Relaxed structures from a DFT study of the reaction C3H9OSi* + H* → C3H10OSi at a full inhibitor layer of (dimethylamino)trimethylsilane (bound by SiMe3(NMe2) + H* → SiC3H9* + C2H7N; 2.8 per nm²) on Cu2O(100) with 5.6 bridging OH per nm² (a model of copper's native oxide)

They can include metastable forms and reference structures, such as a clean host or a free molecule. Learned potentials proposed many of the starting structures, and made any amorphous part.

A slab (C9Cu64H38O39Si3), relaxed in r2SCAN+rVV10 with the first 56 atoms held:
153
Lattice="11.9648 0 0 0 11.9648 0 0 0 27.5" pbc="T T F"
H 2.984 0.804 6.008
H 8.967 0.816 6.012
H 5.975 3.802 6.002
H 11.955 3.81 6.005
H 2.991 6.791 6.003
H 8.97 6.787 6
H 5.982 9.79 6.003
H 11.963 9.783 6.015
O 5.976 2.989 6.521
O 11.957 2.994 6.521
O 2.989 5.976 6.522
O 8.971 5.975 6.521
O 5.98 8.975 6.521
O 11.962 8.967 6.53
O 2.984 11.954 6.526
O 8.966 11.963 6.525
Cu 1.565 0.014 7.71
Cu 4.402 0.014 7.711
Cu 7.549 0.019 7.711
Cu 10.384 0.017 7.71
Cu 1.411 3.013 7.706
Cu 4.558 3.011 7.706
Cu 7.394 3.013 7.707
Cu 10.54 3.014 7.707
Cu 1.57 6.001 7.706
Cu 4.406 5.999 7.708
Cu 7.552 5.999 7.706
Cu 10.388 6.001 7.708
Cu 1.416 8.988 7.714
Cu 4.563 8.997 7.706
Cu 7.397 8.995 7.708
Cu 10.542 8.988 7.713
O 5.975 0.001 8.656
O 2.984 2.989 8.651
O 8.967 2.991 8.653
O 5.98 5.982 8.652
O 11.962 5.983 8.652
O 2.992 8.972 8.655
O 8.968 8.971 8.656
O 11.957 11.963 8.655
Cu 2.983 1.487 9.713
Cu 5.978 1.505 9.71
Cu 8.969 1.488 9.714
Cu 11.959 1.503 9.708
Cu 2.985 4.491 9.708
Cu 5.98 4.481 9.716
Cu 8.97 4.493 9.71
Cu 11.96 4.482 9.714
Cu 2.989 7.469 9.715
Cu 5.978 7.486 9.708
Cu 8.969 7.469 9.718
Cu 11.961 7.485 9.71
Cu 2.986 10.476 9.71
Cu 5.977 10.463 9.717
Cu 8.969 10.476 9.71
Cu 11.958 10.46 9.715
O 9.234 0.002 10.746
O 2.957 0.009 10.785
O 5.797 2.986 10.77
O 11.746 2.989 10.764
O 3.101 5.985 10.797
O 8.856 5.977 10.804
O 0.159 8.97 10.801
O 5.898 8.956 10.802
Cu 4.602 11.921 11.631
Cu 7.665 11.905 11.66
Cu 4.212 3.027 11.757
Cu 10.237 3.039 11.824
Cu 1.554 6.026 11.788
Cu 10.409 6.033 11.805
Cu 7.473 8.92 11.777
Cu 10.595 8.962 11.82
Cu 1.517 0.066 11.928
Cu 1.214 3.018 11.891
Cu 4.56 5.936 11.947
Cu 4.439 9.144 11.948
Cu 10.644 11.944 11.918
Cu 7.187 2.989 11.964
Cu 7.391 5.932 11.957
Cu 1.593 9.185 11.966
O 6.154 11.823 12.62
O 0.014 6.025 12.789
O 9.033 8.961 12.782
O 8.749 3.136 12.911
O 2.706 3.164 12.907
O 0.092 0.06 13.093
O 5.967 5.754 13.145
O 3.019 9.45 13.125
Cu 5.897 1.529 13.662
Cu 5.506 3.929 13.652
Cu 6.176 10.323 13.694
Cu 8.883 10.527 13.739
Cu 8.551 1.572 13.825
Cu 11.602 1.67 13.842
Cu 11.643 4.511 13.776
Cu 2.967 4.73 13.823
Cu 0.09 7.541 13.82
Cu 8.95 7.451 13.821
Cu 3.537 1.869 13.918
Cu 8.88 4.69 13.886
Cu 6.071 7.436 13.893
Cu 3.091 7.755 13.857
Cu 0.021 10.396 13.938
Cu 3.638 11.087 13.878
O 4.413 0.56 14.726
O 8.469 0.022 14.798
O 11.246 3.125 14.924
O 3.093 6.216 14.906
O 6.266 8.955 14.931
O 0.169 8.921 15.027
O 8.872 6.1 15.08
H 3.918 6.181 15.406
H 9.687 6.09 15.596
H 8.903 0.077 15.656
H 3.45 8.958 16.16
H 9.571 9.084 16.408
H 3.973 10.632 16.411
H 1.628 1.802 16.487
Si 5.911 9.135 16.539
H 10.568 0.704 16.591
Si 11.432 3.017 16.567
H 1.873 3.547 16.584
H 1.179 6.654 16.639
Si 0.056 8.876 16.679
C 4.117 9.599 16.747
H 6.683 11.456 16.709
H 11.299 5.469 16.903
H 1.64 10.757 16.927
H 9.287 1.872 16.988
C 1.262 2.719 16.961
C 10.339 1.616 17.149
H 5.6 6.719 17.059
H 7.302 7.165 17.083
H 11.942 11.323 17.087
H 9.73 4.688 17.219
H 9.95 7.563 17.209
C 10.227 8.618 17.151
H 7.979 10.361 17.231
C 10.813 4.596 17.343
C 1.105 7.481 17.349
C 0.659 10.511 17.338
C 6.904 10.538 17.26
C 6.301 7.504 17.362
H 2.124 7.81 17.552
H 3.804 9.544 17.794
H 1.444 2.632 18.035
H 10.001 9.061 18.125
H 10.474 1.397 18.211
H 0.685 7.095 18.282
H 6.616 10.697 18.304
H 11.026 4.622 18.415
H 0.75 10.482 18.428
H 6.252 7.581 18.451
